Relaxed structures: I-42d CdSnP2(101) on P63/mmc WSe2(0001)

2 cells of CdSnP2(101) on 8 of WSe2(0001), with [010] along [1-100]; the film is strained by +1.6% and −3.3% in the plane and +1.2% along its normal. The learned potential PET-MAD placed the film on the substrate, for up to three pairs of terminations. DFT then relaxed up to 6 Å on each side of the interface, with the rest of the substrate held and the rest of the film rigid, and the same atoms of each slab alone.

The interface (20 Cd, 40 P, 64 Se, 20 Sn and 32 W atoms), relaxed in r2SCAN+rVV10:
176
Lattice="0 5.7146 0 -13.1973 0 0 0 0 64.8" pbc="T T F"
Se -11.541 0.946 6.768
Se -8.242 0.946 6.768
Se -4.942 0.946 6.768
Se -1.643 0.946 6.768
Se -13.191 3.803 6.768
Se -9.892 3.803 6.768
Se -6.592 3.803 6.768
Se -3.293 3.803 6.768
W -13.194 1.898 8.431
W -9.894 1.898 8.431
W -6.595 1.898 8.431
W -3.296 1.898 8.431
W -11.544 4.755 8.431
W -8.245 4.755 8.431
W -4.945 4.755 8.431
W -1.646 4.755 8.431
Se -11.544 0.945 10.092
Se -8.245 0.945 10.092
Se -4.945 0.945 10.092
Se -1.646 0.945 10.092
Se -13.193 3.803 10.092
Se -9.894 3.803 10.092
Se -6.595 3.803 10.092
Se -3.296 3.803 10.092
Se -9.898 1.905 13.408
Se -6.599 1.905 13.408
Se -3.299 1.905 13.408
Se 0 1.905 13.408
Se -11.548 4.762 13.408
Se -8.248 4.762 13.408
Se -4.949 4.762 13.408
Se -1.65 4.762 13.408
W -11.548 0.952 15.074
W -8.248 0.952 15.074
W -4.949 0.952 15.074
W -1.65 0.952 15.074
W -9.898 3.81 15.074
W -6.599 3.81 15.074
W -3.299 3.81 15.074
W 0 3.81 15.074
Se -9.898 1.905 16.74
Se -6.599 1.905 16.74
Se -3.299 1.905 16.74
Se 0 1.905 16.74
Se -11.548 4.762 16.74
Se -8.248 4.762 16.74
Se -4.949 4.762 16.74
Se -1.65 4.762 16.74
Se -11.548 0.952 19.95
Se -8.248 0.952 19.95
Se -4.949 0.952 19.95
Se -1.65 0.952 19.95
Se -9.898 3.81 19.95
Se -6.599 3.81 19.95
Se -3.299 3.81 19.95
Se 0 3.81 19.95
W -9.898 1.905 21.616
W -6.599 1.905 21.616
W -3.299 1.905 21.616
W 0 1.905 21.616
W -11.548 4.762 21.616
W -8.248 4.762 21.616
W -4.949 4.762 21.616
W -1.65 4.762 21.616
Se -11.548 0.952 23.282
Se -8.248 0.952 23.282
Se -4.949 0.952 23.282
Se -1.65 0.952 23.282
Se -9.898 3.81 23.282
Se -6.599 3.81 23.282
Se -3.299 3.81 23.282
Se 0 3.81 23.282
Se -3.369 1.839 26.49
Se -0.043 1.84 26.465
Se -9.919 1.852 26.509
Se -11.577 4.698 26.488
Se -8.282 4.706 26.538
Se -5.012 4.7 26.526
Se -1.707 4.683 26.479
Se -6.649 1.851 26.557
W -11.591 0.902 28.14
W -1.7 0.882 28.123
W -0.047 3.739 28.141
W -8.307 0.888 28.209
W -4.984 0.883 28.194
W -9.943 3.748 28.185
W -3.347 3.737 28.165
W -6.643 3.762 28.219
Se -3.31 1.831 29.82
Se -0.059 1.827 29.795
Se -11.616 4.719 29.795
Se -1.686 4.699 29.812
Se -9.975 1.845 29.859
Se -6.641 1.832 29.871
Se -8.313 4.701 29.882
Se -4.966 4.695 29.865
P -12.369 3.208 32.415
Cd -6.344 1.031 32.714
Cd -1.693 3.694 32.909
P -11.015 4.842 33.11
P -4.055 2.562 33.217
Sn -5.865 4.269 33.906
Sn -12.418 1.152 33.998
P -7.721 2.579 34.414
P -1.344 5.599 34.562
Sn -9.84 3.848 35.182
Sn -3.327 1.246 35.297
P -11.758 2.47 36.007
P -5.156 5.43 36.018
Cd -7.199 1.168 36.541
Cd -0.552 4.052 36.511
P -9.139 5.29 37.174
P -2.494 2.544 37.278
Cd -11.126 1.063 37.922
Cd -4.527 3.921 37.922
P -6.519 2.484 38.648
P -13.118 5.341 38.648
Sn -1.9 1.055 39.255
Sn -8.498 3.913 39.255
P -10.474 2.509 39.931
P -3.875 5.367 39.931
Sn -5.861 1.053 40.6
Sn -12.459 3.91 40.6
P -1.245 2.494 41.206
P -7.844 5.351 41.206
Cd -9.847 1.053 41.939
Cd -3.249 3.91 41.939
P -5.261 2.465 42.593
P -11.86 5.322 42.593
Cd -0.663 1.063 43.249
Cd -7.261 3.921 43.249
P -9.254 2.484 43.975
P -2.655 5.341 43.975
Sn -4.634 1.055 44.583
Sn -11.233 3.913 44.583
P -0.011 2.509 45.258
P -6.61 5.367 45.258
Sn -8.595 1.053 45.927
Sn -1.996 3.91 45.927
P -3.98 2.494 46.533
P -10.579 5.351 46.533
Cd -12.582 1.053 47.266
Cd -5.983 3.91 47.266
P -7.996 2.465 47.92
P -1.397 5.322 47.92
Cd -3.397 1.063 48.576
Cd -9.996 3.921 48.576
P -11.988 2.484 49.302
P -5.39 5.341 49.302
Sn -7.368 1.055 49.91
Sn -0.77 3.913 49.91
P -2.745 2.509 50.586
P -9.344 5.367 50.586
Sn -11.329 1.053 51.254
Sn -4.731 3.91 51.254
P -6.714 2.494 51.861
P -0.116 5.351 51.861
Cd -2.119 1.053 52.593
Cd -8.717 3.91 52.593
P -10.725 2.448 53.277
P -4.116 5.361 53.255
Cd -12.774 3.887 53.883
Cd -6.036 1.214 53.972
P -8.042 5.364 54.467
P -1.517 2.438 54.658
Sn -10.052 0.907 55.171
Sn -3.334 4.078 55.309
P -5.443 2.828 55.94
P -12.065 5.245 55.968
Sn -7.538 4.135 56.573
Sn -0.75 1.241 56.796
P -8.996 2.03 57.291
Cd -11.659 3.048 57.305
P -2.771 5.37 57.408
Cd -5.074 0.854 57.462
P -7.676 0.453 58.218

The strained slab of I-42d CdSnP2(101) alone (20 Cd, 40 P and 20 Sn atoms), relaxed in r2SCAN+rVV10:
80
Lattice="0 5.7146 0 -13.1973 0 0 0 0 40.32" pbc="T T F"
P -12.184 3.299 7.193
P -3.899 2.504 7.973
Cd -1.573 3.693 7.957
Cd -8.124 0.19 8.064
P -10.855 4.884 8.127
Sn -5.913 4.069 8.64
Sn -12.322 1.264 8.837
P -7.817 2.38 9.439
P -1.219 5.675 9.469
Sn -3.331 1.218 10.09
Sn -9.826 3.747 10.247
P -5.13 5.289 10.762
P -11.82 2.474 10.944
Cd -0.633 4.053 11.433
Cd -7.09 1.024 11.513
P -9.133 5.286 12.13
P -2.549 2.478 12.154
Cd -11.146 1.04 12.826
Cd -4.548 3.897 12.826
P -6.54 2.46 13.552
P -13.139 5.317 13.552
Sn -1.921 1.032 14.16
Sn -8.519 3.889 14.16
P -10.495 2.486 14.836
P -3.896 5.343 14.836
Sn -5.882 1.029 15.504
Sn -12.48 3.886 15.504
P -1.266 2.47 16.111
P -7.865 5.327 16.111
Cd -9.868 1.029 16.843
Cd -3.27 3.886 16.843
P -5.282 2.441 17.498
P -11.881 5.298 17.498
Cd -0.684 1.04 18.153
Cd -7.282 3.897 18.153
P -9.275 2.46 18.879
P -2.676 5.317 18.879
Sn -4.655 1.032 19.487
Sn -11.254 3.889 19.487
P -0.032 2.486 20.163
P -6.631 5.343 20.163
Sn -8.616 1.029 20.831
Sn -2.017 3.886 20.831
P -4.001 2.47 21.438
P -10.599 5.327 21.438
Cd -12.603 1.029 22.171
Cd -6.004 3.886 22.171
P -8.017 2.441 22.825
P -1.418 5.298 22.825
Cd -3.418 1.04 23.48
Cd -10.017 3.897 23.48
P -12.009 2.46 24.206
P -5.41 5.317 24.206
Sn -7.389 1.032 24.814
Sn -0.791 3.889 24.814
P -2.766 2.486 25.49
P -9.365 5.343 25.49
Sn -11.35 1.029 26.158
Sn -4.752 3.886 26.158
P -6.735 2.47 26.765
P -0.137 5.327 26.765
Cd -2.14 1.029 27.498
Cd -8.738 3.886 27.498
P -10.746 2.424 28.181
P -4.137 5.337 28.16
Cd -12.794 3.863 28.788
Cd -6.057 1.19 28.877
P -8.063 5.341 29.371
P -1.538 2.414 29.563
Sn -10.073 0.883 30.075
Sn -3.355 4.055 30.213
P -5.464 2.805 30.844
P -12.086 5.221 30.873
Sn -7.559 4.112 31.477
Sn -0.77 1.217 31.7
P -9.017 2.006 32.195
Cd -11.68 3.025 32.209
P -2.792 5.346 32.313
Cd -5.095 0.831 32.366
P -7.697 0.429 33.122

The interface (20 Cd, 40 P, 64 Se, 20 Sn and 32 W atoms), relaxed in r2SCAN+rVV10:
176
Lattice="0 5.7146 0 -13.1973 0 0 0 0 67.2" pbc="T T F"
Se -11.541 0.946 7.349
Se -8.242 0.946 7.349
Se -4.942 0.946 7.349
Se -1.643 0.946 7.349
Se -13.191 3.803 7.349
Se -9.892 3.803 7.349
Se -6.592 3.803 7.349
Se -3.293 3.803 7.349
W -13.194 1.898 9.012
W -9.894 1.898 9.012
W -6.595 1.898 9.012
W -3.296 1.898 9.012
W -11.544 4.755 9.012
W -8.245 4.755 9.012
W -4.945 4.755 9.012
W -1.646 4.755 9.012
Se -11.544 0.945 10.673
Se -8.245 0.945 10.673
Se -4.945 0.945 10.673
Se -1.646 0.945 10.673
Se -13.193 3.803 10.673
Se -9.894 3.803 10.673
Se -6.595 3.803 10.673
Se -3.296 3.803 10.673
Se -9.898 1.905 13.989
Se -6.599 1.905 13.989
Se -3.299 1.905 13.989
Se 0 1.905 13.989
Se -11.548 4.762 13.989
Se -8.248 4.762 13.989
Se -4.949 4.762 13.989
Se -1.65 4.762 13.989
W -11.548 0.952 15.655
W -8.248 0.952 15.655
W -4.949 0.952 15.655
W -1.65 0.952 15.655
W -9.898 3.81 15.655
W -6.599 3.81 15.655
W -3.299 3.81 15.655
W 0 3.81 15.655
Se -9.898 1.905 17.321
Se -6.599 1.905 17.321
Se -3.299 1.905 17.321
Se 0 1.905 17.321
Se -11.548 4.762 17.321
Se -8.248 4.762 17.321
Se -4.949 4.762 17.321
Se -1.65 4.762 17.321
Se -11.548 0.952 20.53
Se -8.248 0.952 20.53
Se -4.949 0.952 20.53
Se -1.65 0.952 20.53
Se -9.898 3.81 20.53
Se -6.599 3.81 20.53
Se -3.299 3.81 20.53
Se 0 3.81 20.53
W -9.898 1.905 22.197
W -6.599 1.905 22.197
W -3.299 1.905 22.197
W 0 1.905 22.197
W -11.548 4.762 22.197
W -8.248 4.762 22.197
W -4.949 4.762 22.197
W -1.65 4.762 22.197
Se -11.548 0.952 23.863
Se -8.248 0.952 23.863
Se -4.949 0.952 23.863
Se -1.65 0.952 23.863
Se -9.898 3.81 23.863
Se -6.599 3.81 23.863
Se -3.299 3.81 23.863
Se 0 3.81 23.863
Se -9.92 1.902 27.143
Se -3.349 1.905 27.14
Se -0.038 1.911 27.123
Se -11.569 4.771 27.114
Se -8.269 4.767 27.146
Se -1.7 4.771 27.117
Se -6.632 1.906 27.162
Se -4.996 4.768 27.151
W -8.279 0.946 28.823
W -11.584 0.953 28.793
W -4.984 0.952 28.825
W -1.694 0.954 28.792
W -9.927 3.817 28.794
W -6.634 3.811 28.827
W -3.338 3.813 28.798
W -0.036 3.837 28.773
Se -0.044 1.941 30.427
Se -11.578 4.761 30.45
Se -9.946 1.91 30.469
Se -6.632 1.903 30.495
Se -3.324 1.913 30.478
Se -8.291 4.758 30.49
Se -4.976 4.758 30.489
Se -1.689 4.764 30.456
P -13.121 0.149 33.094
Cd -11.44 1.896 33.312
Cd -1.759 1.522 34.158
P -3.986 0.289 34.339
P -10.167 3.612 34.521
Sn -12.327 4.776 35.181
P -7.874 0.436 35.472
Sn -5.717 1.6 35.545
P -1.157 3.356 35.793
Sn -9.69 1.969 36.397
Sn -3.135 4.763 36.39
P -11.685 0.564 37.094
P -5.165 3.434 37.09
Cd -7.221 4.898 37.685
Cd -0.53 1.911 37.801
P -2.551 0.466 38.403
P -9.114 3.353 38.42
Cd -4.527 1.949 39.075
Cd -11.126 4.806 39.075
P -6.519 0.512 39.801
P -13.118 3.369 39.801
Sn -8.498 1.941 40.409
Sn -1.899 4.798 40.409
P -10.474 0.538 41.085
P -3.875 3.395 41.085
Sn -12.459 1.939 41.753
Sn -5.861 4.796 41.753
P -1.245 0.522 42.36
P -7.844 3.379 42.36
Cd -3.249 1.938 43.093
Cd -9.847 4.796 43.093
P -5.261 0.493 43.747
P -11.86 3.35 43.747
Cd -7.261 1.949 44.402
Cd -0.663 4.806 44.402
P -9.254 0.512 45.128
P -2.655 3.369 45.128
Sn -11.232 1.941 45.736
Sn -4.634 4.798 45.736
P -0.011 0.538 46.412
P -6.61 3.395 46.412
Sn -1.996 1.939 47.08
Sn -8.595 4.796 47.08
P -3.98 0.522 47.687
P -10.578 3.379 47.687
Cd -5.983 1.938 48.42
Cd -12.582 4.796 48.42
P -7.995 0.493 49.074
P -1.397 3.35 49.074
Cd -9.996 1.949 49.729
Cd -3.397 4.806 49.729
P -11.988 0.512 50.455
P -5.389 3.369 50.455
Sn -0.77 1.941 51.063
Sn -7.368 4.798 51.063
P -2.745 0.538 51.739
P -9.344 3.395 51.739
Sn -4.731 1.939 52.407
Sn -11.329 4.796 52.407
P -6.714 0.522 53.014
P -0.116 3.379 53.014
Cd -8.717 1.938 53.747
Cd -2.119 4.796 53.747
P -10.715 0.49 54.394
P -4.109 3.329 54.416
Cd -6.147 4.769 55.017
Cd -12.601 2.045 55.116
P -1.472 0.591 55.698
P -8.163 3.395 55.76
Sn -3.515 1.883 56.412
Sn -10.15 4.833 56.427
P -5.505 0.494 57.036
Sn -0.94 4.474 57.246
P -11.983 3.31 57.325
Sn -7.495 1.947 57.719
P -9.639 0.728 58.335
P -2.669 3.154 58.435
Cd -4.92 4.337 58.657
Cd -8.266 4.747 59.444
P -6.686 2.966 59.877

The strained slab of I-42d CdSnP2(101) alone (20 Cd, 40 P and 20 Sn atoms), relaxed in r2SCAN+rVV10:
80
Lattice="0 5.7146 0 -13.1973 0 0 0 0 40.32" pbc="T T F"
P -13.168 0.108 6.678
Cd -11.579 1.875 7.11
Cd -1.727 1.471 7.913
P -3.983 0.286 8.132
P -10.221 3.571 8.228
Sn -12.364 4.799 8.835
P -7.882 0.443 9.247
Sn -5.716 1.589 9.338
P -1.153 3.351 9.526
Sn -9.722 1.967 10.14
Sn -3.133 4.746 10.158
P -11.705 0.529 10.804
P -5.179 3.442 10.86
Cd -7.248 4.892 11.445
Cd -0.519 1.909 11.541
P -2.551 0.468 12.156
P -9.14 3.344 12.169
Cd -4.545 1.944 12.824
Cd -11.143 4.801 12.824
P -6.537 0.507 13.55
P -13.136 3.364 13.55
Sn -8.516 1.935 14.158
Sn -1.917 4.793 14.158
P -10.492 0.532 14.834
P -3.893 3.389 14.834
Sn -12.477 1.933 15.502
Sn -5.878 4.79 15.502
P -1.263 0.516 16.109
P -7.862 3.374 16.109
Cd -3.266 1.933 16.842
Cd -9.865 4.79 16.842
P -5.279 0.487 17.496
P -11.878 3.345 17.496
Cd -7.279 1.944 18.151
Cd -0.68 4.801 18.151
P -9.272 0.507 18.877
P -2.673 3.364 18.877
Sn -11.25 1.935 19.485
Sn -4.652 4.793 19.485
P -0.029 0.532 20.161
P -6.627 3.389 20.161
Sn -2.014 1.933 20.829
Sn -8.613 4.79 20.829
P -3.998 0.516 21.436
P -10.596 3.374 21.436
Cd -6.001 1.933 22.169
Cd -12.599 4.79 22.169
P -8.013 0.487 22.823
P -1.415 3.345 22.823
Cd -10.014 1.944 23.479
Cd -3.415 4.801 23.479
P -12.006 0.507 24.204
P -5.407 3.364 24.204
Sn -0.787 1.935 24.812
Sn -7.386 4.793 24.812
P -2.763 0.532 25.488
P -9.362 3.389 25.488
Sn -4.748 1.933 26.157
Sn -11.347 4.79 26.157
P -6.732 0.516 26.763
P -0.133 3.374 26.763
Cd -8.735 1.933 27.496
Cd -2.137 4.79 27.496
P -10.733 0.484 28.144
P -4.127 3.323 28.165
Cd -6.165 4.763 28.766
Cd -12.618 2.039 28.865
P -1.49 0.585 29.448
P -8.181 3.389 29.509
Sn -3.533 1.878 30.161
Sn -10.168 4.827 30.176
P -5.523 0.489 30.785
Sn -0.958 4.469 30.995
P -12.001 3.304 31.074
Sn -7.512 1.941 31.469
P -9.657 0.722 32.084
P -2.687 3.149 32.185
Cd -4.938 4.332 32.407
Cd -8.284 4.742 33.193
P -6.704 2.96 33.626
